Relaxed structures: P63cm GdInO3(11-20) on P63/mmc MoTe2(0001)

1 cell of GdInO3(11-20) on 12 of MoTe2(0001), with [1-100] along [1-210]; the film is strained by −0.1% and −2.9% in the plane and +1.6% along its normal. The learned potential PET-MAD placed the film on the substrate, for up to three pairs of terminations. DFT then relaxed up to 6 Å on each side of the interface, with the rest of the substrate held and the rest of the film rigid, and the same atoms of each slab alone.

The interface (36 Gd, 36 In, 48 Mo, 108 O and 96 Te atoms), relaxed in r2SCAN+rVV10:
324
Lattice="-5.3187 -9.2123 0 10.6375 -6.1415 0 0 0 60.48" pbc="T T F"
Te 1.768 -11.26 7.347
Te 5.314 -11.26 7.347
Te -3.551 -8.189 7.347
Te -0.005 -8.189 7.347
Te 3.541 -8.189 7.347
Te 7.087 -8.189 7.347
Te -1.778 -5.118 7.347
Te 1.768 -5.118 7.347
Te 5.314 -5.118 7.347
Te 8.86 -5.118 7.347
Te -0.005 -2.047 7.347
Te 3.541 -2.047 7.347
Mo 5.312 -13.306 9.137
Mo -0.007 -10.235 9.137
Mo 3.539 -10.235 9.137
Mo 7.085 -10.235 9.137
Mo -1.78 -7.164 9.137
Mo 1.766 -7.164 9.137
Mo 5.312 -7.164 9.137
Mo 8.858 -7.164 9.137
Mo -0.007 -4.094 9.137
Mo 3.539 -4.094 9.137
Mo 7.085 -4.094 9.137
Mo 1.766 -1.023 9.137
Te 1.767 -11.26 10.931
Te 5.313 -11.26 10.931
Te -3.552 -8.189 10.931
Te -0.006 -8.189 10.931
Te 3.54 -8.189 10.931
Te 7.086 -8.189 10.931
Te -1.779 -5.118 10.931
Te 1.767 -5.118 10.931
Te 5.313 -5.118 10.931
Te 8.859 -5.118 10.931
Te -0.006 -2.047 10.931
Te 3.54 -2.047 10.931
Te 5.319 -13.307 14.409
Te 0 -10.236 14.409
Te 3.546 -10.236 14.409
Te 7.092 -10.236 14.409
Te -1.773 -7.165 14.409
Te 1.773 -7.165 14.409
Te 5.319 -7.165 14.409
Te 8.865 -7.165 14.409
Te 0 -4.094 14.409
Te 3.546 -4.094 14.409
Te 7.092 -4.094 14.409
Te 1.773 -1.024 14.409
Mo 1.773 -11.26 16.204
Mo 5.319 -11.26 16.204
Mo -3.546 -8.189 16.204
Mo 0 -8.189 16.204
Mo 3.546 -8.189 16.204
Mo 7.092 -8.189 16.204
Mo -1.773 -5.118 16.204
Mo 1.773 -5.118 16.204
Mo 5.319 -5.118 16.204
Mo 8.865 -5.118 16.204
Mo 0 -2.047 16.204
Mo 3.546 -2.047 16.204
Te 5.319 -13.307 17.999
Te 0 -10.236 17.999
Te 3.546 -10.236 17.999
Te 7.092 -10.236 17.999
Te -1.773 -7.165 17.999
Te 1.773 -7.165 17.999
Te 5.319 -7.165 17.999
Te 8.865 -7.165 17.999
Te 0 -4.094 17.999
Te 3.546 -4.094 17.999
Te 7.092 -4.094 17.999
Te 1.773 -1.024 17.999
Te 1.773 -11.26 21.528
Te 5.319 -11.26 21.528
Te -3.546 -8.189 21.528
Te 0 -8.189 21.528
Te 3.546 -8.189 21.528
Te 7.092 -8.189 21.528
Te -1.773 -5.118 21.528
Te 1.773 -5.118 21.528
Te 5.319 -5.118 21.528
Te 8.865 -5.118 21.528
Te 0 -2.047 21.528
Te 3.546 -2.047 21.528
Mo 5.319 -13.307 23.324
Mo 0 -10.236 23.324
Mo 3.546 -10.236 23.324
Mo 7.092 -10.236 23.324
Mo -1.773 -7.165 23.324
Mo 1.773 -7.165 23.324
Mo 5.319 -7.165 23.324
Mo 8.865 -7.165 23.324
Mo 0 -4.094 23.324
Mo 3.546 -4.094 23.324
Mo 7.092 -4.094 23.324
Mo 1.773 -1.024 23.324
Te 1.773 -11.26 25.119
Te 5.319 -11.26 25.119
Te -3.546 -8.189 25.119
Te 0 -8.189 25.119
Te 3.546 -8.189 25.119
Te 7.092 -8.189 25.119
Te -1.773 -5.118 25.119
Te 1.773 -5.118 25.119
Te 5.319 -5.118 25.119
Te 8.865 -5.118 25.119
Te 0 -2.047 25.119
Te 3.546 -2.047 25.119
Te 5.316 -13.304 28.598
Te -3.527 -10.243 28.596
Te -0.007 -10.231 28.611
Te 3.519 -10.218 28.587
Te 7.092 -10.235 28.599
Te -1.757 -7.177 28.596
Te 1.769 -7.164 28.614
Te 5.293 -7.15 28.593
Te 8.864 -7.165 28.599
Te 0.02 -4.106 28.591
Te 3.543 -4.091 28.614
Te 7.063 -4.079 28.587
Mo 3.505 -14.305 30.375
Mo 1.764 -11.254 30.394
Mo 5.278 -11.236 30.374
Mo -3.522 -8.202 30.391
Mo 0.003 -8.19 30.409
Mo 3.54 -8.186 30.402
Mo 7.055 -8.167 30.377
Mo -1.74 -5.136 30.384
Mo 1.777 -5.12 30.406
Mo 5.314 -5.114 30.403
Mo 0.032 -2.066 30.384
Mo 3.549 -2.048 30.409
Te 5.31 -13.301 32.093
Te 7.096 -10.239 32.089
Te 8.87 -7.166 32.089
Te 1.749 -13.289 32.203
Te -3.536 -10.24 32.204
Te 0.002 -10.236 32.216
Te 3.518 -10.224 32.203
Te -1.764 -7.171 32.204
Te 1.774 -7.164 32.217
Te 5.298 -7.153 32.207
Te 0.014 -4.102 32.202
Te 3.545 -4.095 32.217
O -3.629 -8.157 34.838
O 5.265 -9.342 34.957
O 7.167 -6.047 34.956
O -1.701 -5.041 35.016
O -0.045 -2.172 35.017
In 5.219 -13.263 35.077
O 3.464 -12.248 35.114
In 7.103 -10.256 35.064
In 8.875 -7.185 35.064
O 1.304 -8.95 35.919
O 2.178 -5.366 35.947
O 4.846 -2.816 35.918
Gd -3.824 -10.063 36.113
Gd 3.365 -10.109 36.067
Gd 5.641 -7.363 36.146
Gd -2.075 -7.037 36.112
Gd 0.181 -4.215 36.062
Gd 6.881 -4.019 36.067
O 6.445 -11.926 36.155
O 7.711 -8.559 36.164
O 9.992 -5.78 36.157
In 0.006 -10.253 36.923
O -1.821 -9.203 36.869
In 1.744 -7.165 36.93
In 3.519 -4.089 36.93
O 3.687 -8.028 37.012
O 5.24 -5.339 37.011
O -0.182 -6.309 37.176
O 1.812 -2.854 37.175
O 1.84 -11.309 37.299
O 4.462 -10.561 38.044
O 7.823 -4.738 38.046
O -0.841 -3.63 37.971
In 6.157 -11.749 38.221
O -4.354 -9.584 38.24
In 7.989 -8.722 38.236
O -2.757 -6.822 38.238
In 9.694 -5.621 38.224
O 6.196 -7.681 38.348
O -0.328 -10.061 39.128
O 2.013 -7.315 39.135
O 3.789 -4.246 39.133
Gd 2.843 -11.884 39.224
Gd -2.406 -8.87 39.215
Gd 4.183 -8.559 39.21
Gd -1.049 -5.569 39.234
Gd 5.952 -5.495 39.21
Gd 0.731 -2.479 39.234
O 4.936 -13.098 39.275
O 7.394 -10.433 39.28
O 9.169 -7.351 39.283
O 0.837 -4.598 40.133
O 0.979 -12.681 40.207
O 2.611 -9.865 40.209
In 0.862 -8.698 40.282
In 2.633 -5.623 40.284
In 4.409 -2.559 40.286
O -0.873 -7.548 40.39
O 2.529 -1.669 40.389
O 4.451 -6.664 40.479
O 5.188 -9.347 41.25
O -3.527 -8.199 41.157
O 7.104 -6.014 41.249
In 5.293 -13.3 41.354
In 7.069 -10.236 41.353
In 8.841 -7.162 41.357
O -1.68 -5.005 41.43
O -0.047 -2.187 41.429
O 3.485 -12.286 41.533
Gd 3.348 -10.139 42.419
O 1.155 -8.867 42.381
Gd 5.515 -7.301 42.426
Gd -1.973 -7.069 42.433
O 2.301 -5.442 42.382
Gd 0.195 -4.232 42.425
Gd 6.893 -3.998 42.42
O 4.702 -2.723 42.384
Gd 1.574 -0.927 42.432
O 6.473 -11.939 42.471
O 7.62 -8.513 42.469
O 10.021 -5.794 42.468
O -1.834 -9.213 43.319
O 3.639 -8.075 43.42
O 5.271 -5.258 43.422
In -0.027 -10.229 43.497
In 1.749 -7.165 43.499
In 3.522 -4.092 43.495
O -0.13 -6.275 43.602
O 1.787 -2.942 43.603
O 1.792 -11.27 43.692
O -0.868 -3.593 44.37
O 4.445 -10.62 44.462
O 7.847 -4.741 44.463
In 6.181 -11.768 44.57
O -4.34 -9.611 44.643
In 7.952 -8.694 44.567
O -2.706 -6.793 44.642
In 9.728 -5.63 44.566
O 6.145 -7.679 44.746
Gd 2.855 -11.907 45.639
O -0.358 -10.048 45.595
Gd -2.464 -8.838 45.638
Gd 4.234 -8.604 45.633
O 2.043 -7.329 45.597
Gd -1.086 -5.533 45.645
Gd 6.007 -5.533 45.632
O 3.814 -4.261 45.594
Gd 0.687 -2.463 45.646
O 4.961 -13.119 45.682
O 7.362 -10.4 45.681
O 9.133 -7.333 45.684
O 0.826 -4.607 46.532
O 0.979 -12.681 46.633
O 2.611 -9.865 46.635
In 0.862 -8.698 46.708
In 2.633 -5.623 46.71
In 4.409 -2.559 46.712
O -0.873 -7.548 46.816
O 2.529 -1.669 46.815
O 4.451 -6.664 46.905
O -3.527 -8.199 47.583
O 5.188 -9.347 47.676
O 7.104 -6.014 47.675
In 5.293 -13.3 47.781
In 7.069 -10.236 47.779
In 8.841 -7.162 47.783
O -1.68 -5.005 47.856
O -0.047 -2.187 47.855
O 3.485 -12.286 47.959
Gd 3.396 -10.158 48.816
O 1.198 -8.891 48.764
Gd 5.561 -7.329 48.828
Gd -2.024 -7.038 48.829
O 2.26 -5.412 48.769
Gd 0.172 -4.202 48.817
Gd 6.928 -4.04 48.818
O 4.741 -2.76 48.767
Gd 1.529 -0.882 48.829
O 6.452 -11.925 48.916
O 7.632 -8.514 48.926
O 9.997 -5.782 48.915
O -1.793 -9.211 49.655
In 0.005 -10.255 49.783
O 3.635 -8.055 49.769
In 1.718 -7.156 49.794
O 5.229 -5.295 49.774
In 3.496 -4.076 49.798
O 1.821 -11.308 50.046
O -0.161 -6.274 49.956
O 1.8 -2.878 49.959
O -0.787 -3.652 50.743
O 4.441 -10.506 50.891
O 7.758 -4.76 50.892
O -4.266 -9.577 51.025
O -2.714 -6.89 51.025
In 6.175 -11.763 51.095
In 7.984 -8.718 51.102
In 9.717 -5.629 51.094
O 6.129 -7.651 51.193
O -0.291 -10.081 51.832
O 2.028 -7.322 51.84
O 3.798 -4.26 51.843
Gd 2.818 -11.88 51.94
Gd -2.328 -8.905 51.851
Gd 4.127 -8.505 51.899
Gd -1.085 -5.566 51.915
Gd 5.87 -5.489 51.901
Gd 0.721 -2.437 51.917
O 4.801 -13.022 52.018
O 7.531 -10.509 52.049
O 9.309 -7.429 52.049
In 0.892 -8.718 52.937
In 2.552 -5.584 52.939
O 0.82 -4.579 52.896
In 4.438 -2.576 52.939
O 0.924 -12.699 53.017
O 2.58 -9.827 53.015
O -0.785 -7.598 53.049
O 2.632 -1.679 53.05
O 4.299 -6.595 53.201

The strained slab of P63cm GdInO3(11-20) alone (36 Gd, 36 In and 108 O atoms), relaxed in r2SCAN+rVV10:
180
Lattice="-5.3187 -9.2123 0 10.6375 -6.1415 0 0 0 32" pbc="T T F"
O -3.677 -8.133 6.758
O 5.296 -9.369 6.91
O 7.202 -6.069 6.91
O -1.736 -5.024 6.948
O -0.081 -2.156 6.949
In 5.215 -13.266 7.035
In 7.1 -10.26 7.034
In 8.874 -7.187 7.034
O 3.486 -12.265 7.068
O 1.317 -8.961 7.939
O 4.858 -2.828 7.939
Gd 3.376 -10.117 8.034
O 2.161 -5.36 7.968
Gd 0.166 -4.21 8.016
Gd 6.89 -4.03 8.034
O 6.441 -11.931 8.137
Gd -3.844 -10.05 8.064
O 7.715 -8.566 8.149
Gd 5.657 -7.376 8.113
Gd -2.1 -7.032 8.063
O 9.99 -5.781 8.139
O -1.838 -9.196 8.813
In 0.003 -10.256 8.903
In 1.739 -7.167 8.911
In 3.515 -4.09 8.911
O 3.701 -8.036 8.97
O 5.251 -5.353 8.969
O -0.207 -6.304 9.115
O 1.791 -2.841 9.114
O 1.862 -11.326 9.253
O -0.84 -3.635 9.935
O 4.464 -10.563 10.017
O 7.822 -4.745 10.019
In 6.158 -11.754 10.195
O -4.353 -9.587 10.208
In 7.989 -8.727 10.213
O -2.757 -6.828 10.206
In 9.695 -5.625 10.199
O 6.196 -7.686 10.324
O -0.33 -10.064 11.093
O 2.009 -7.318 11.103
O 3.786 -4.248 11.101
O 4.934 -13.101 11.247
Gd 2.844 -11.889 11.19
Gd -2.41 -8.872 11.176
Gd 4.184 -8.563 11.174
Gd -1.05 -5.574 11.195
Gd 5.952 -5.5 11.174
Gd 0.731 -2.482 11.195
O 7.398 -10.44 11.252
O 9.174 -7.358 11.254
O 0.838 -4.603 12.096
O 0.979 -12.685 12.174
O 2.611 -9.869 12.176
In 0.862 -8.702 12.249
In 2.632 -5.628 12.251
In 4.408 -2.563 12.253
O -0.873 -7.552 12.357
O 4.451 -6.668 12.446
O 2.528 -1.673 12.356
O -3.528 -8.204 13.124
O 5.187 -9.352 13.217
O 7.104 -6.018 13.216
In 5.292 -13.304 13.321
In 7.068 -10.24 13.32
In 8.84 -7.166 13.324
O -1.681 -5.009 13.397
O -0.048 -2.192 13.396
O 3.485 -12.29 13.5
O 1.154 -8.872 14.348
O 2.3 -5.446 14.349
O 6.473 -11.943 14.438
Gd 3.347 -10.143 14.386
O 7.619 -8.517 14.436
Gd 5.514 -7.305 14.393
Gd -1.973 -7.073 14.4
O 10.021 -5.798 14.435
Gd 0.195 -4.236 14.392
Gd 6.893 -4.002 14.387
O 4.701 -2.727 14.351
Gd 1.573 -0.931 14.399
O -1.834 -9.217 15.286
O 3.638 -8.079 15.387
O 5.27 -5.263 15.389
In -0.027 -10.234 15.464
In 1.749 -7.169 15.466
In 3.521 -4.096 15.462
O -0.131 -6.279 15.569
O 1.786 -2.946 15.57
O 1.791 -11.274 15.659
O -0.869 -3.597 16.337
O 4.444 -10.624 16.429
O 7.847 -4.745 16.43
In 6.181 -11.772 16.537
In 7.951 -8.698 16.535
In 9.727 -5.634 16.533
O -4.34 -9.615 16.61
O -2.707 -6.798 16.609
O 6.144 -7.684 16.713
O 4.96 -13.123 17.649
Gd 2.855 -11.912 17.606
O 7.361 -10.404 17.648
O -0.359 -10.053 17.562
Gd -2.465 -8.842 17.605
Gd 4.233 -8.608 17.6
O 2.042 -7.333 17.564
Gd -1.086 -5.537 17.612
Gd 6.006 -5.537 17.599
O 3.813 -4.265 17.561
Gd 0.686 -2.467 17.613
O 9.132 -7.337 17.651
O 0.825 -4.611 18.499
O 0.979 -12.685 18.6
O 2.611 -9.869 18.602
In 0.862 -8.702 18.675
In 2.632 -5.628 18.677
In 4.408 -2.563 18.679
O -0.873 -7.552 18.783
O 2.528 -1.673 18.782
O 4.451 -6.668 18.872
O 5.187 -9.352 19.643
O -3.528 -8.204 19.55
O 7.104 -6.018 19.642
In 5.292 -13.304 19.748
In 7.068 -10.24 19.746
In 8.84 -7.166 19.75
O -1.681 -5.009 19.823
O -0.048 -2.192 19.822
O 3.485 -12.29 19.926
O 1.198 -8.895 20.731
O 2.26 -5.417 20.736
O 4.74 -2.765 20.734
Gd 3.395 -10.163 20.783
Gd 5.561 -7.333 20.795
Gd -2.025 -7.042 20.796
Gd 0.172 -4.206 20.784
Gd 6.928 -4.044 20.785
Gd 1.529 -0.886 20.796
O 6.451 -11.929 20.883
O 7.631 -8.519 20.893
O 9.997 -5.786 20.882
O -1.793 -9.215 21.622
O 3.634 -8.059 21.736
O 5.228 -5.3 21.741
In 0.005 -10.26 21.75
In 1.718 -7.16 21.761
In 3.496 -4.08 21.765
O -0.161 -6.278 21.923
O 1.8 -2.882 21.926
O 1.82 -11.312 22.013
O -0.788 -3.656 22.71
O 4.44 -10.51 22.858
O 7.757 -4.765 22.859
O -4.267 -9.581 22.992
O -2.715 -6.894 22.992
In 6.175 -11.768 23.062
In 7.983 -8.722 23.069
In 9.717 -5.633 23.061
O 6.128 -7.655 23.16
O -0.292 -10.086 23.799
Gd -2.328 -8.909 23.818
O 2.027 -7.327 23.807
O 3.797 -4.264 23.81
Gd 2.818 -11.884 23.907
Gd 4.126 -8.51 23.866
Gd -1.086 -5.571 23.882
Gd 5.869 -5.493 23.868
Gd 0.721 -2.441 23.884
O 4.801 -13.026 23.985
O 7.531 -10.514 24.016
O 9.308 -7.433 24.016
In 0.891 -8.722 24.904
In 2.552 -5.588 24.906
O 0.82 -4.583 24.863
In 4.437 -2.58 24.906
O 0.923 -12.703 24.984
O 2.579 -9.832 24.982
O -0.786 -7.602 25.016
O 2.632 -1.683 25.017
O 4.299 -6.599 25.168
